Relaxed crystal structures

CuInI2 (I-42d), relaxed in HSE06+D3:
{"group": "I-42d", "cell": {"a": 7.925, "c": 7.916}, "sites": [["Cu", "4a", 0, 0, 0], ["In", "4b", 0, 0, 0.5], ["I", "8d", 0.175, 0.25, 0.125]]}

LiInI2 (I-42d), relaxed in HSE06+D3:
{"group": "I-42d", "cell": {"a": 8.227, "c": 8.387}, "sites": [["Li", "4a", 0, 0, 0], ["In", "4b", 0, 0, 0.5], ["I", "8d", 0.1723, 0.25, 0.125]]}

InGaSb2 (I-42d), relaxed in HSE06+D3:
{"group": "I-42d", "cell": {"a": 6.252, "c": 12.418}, "sites": [["In", "4a", 0, 0, 0], ["Ga", "4b", 0, 0, 0.5], ["Sb", "8d", 0.2721, 0.25, 0.125]]}
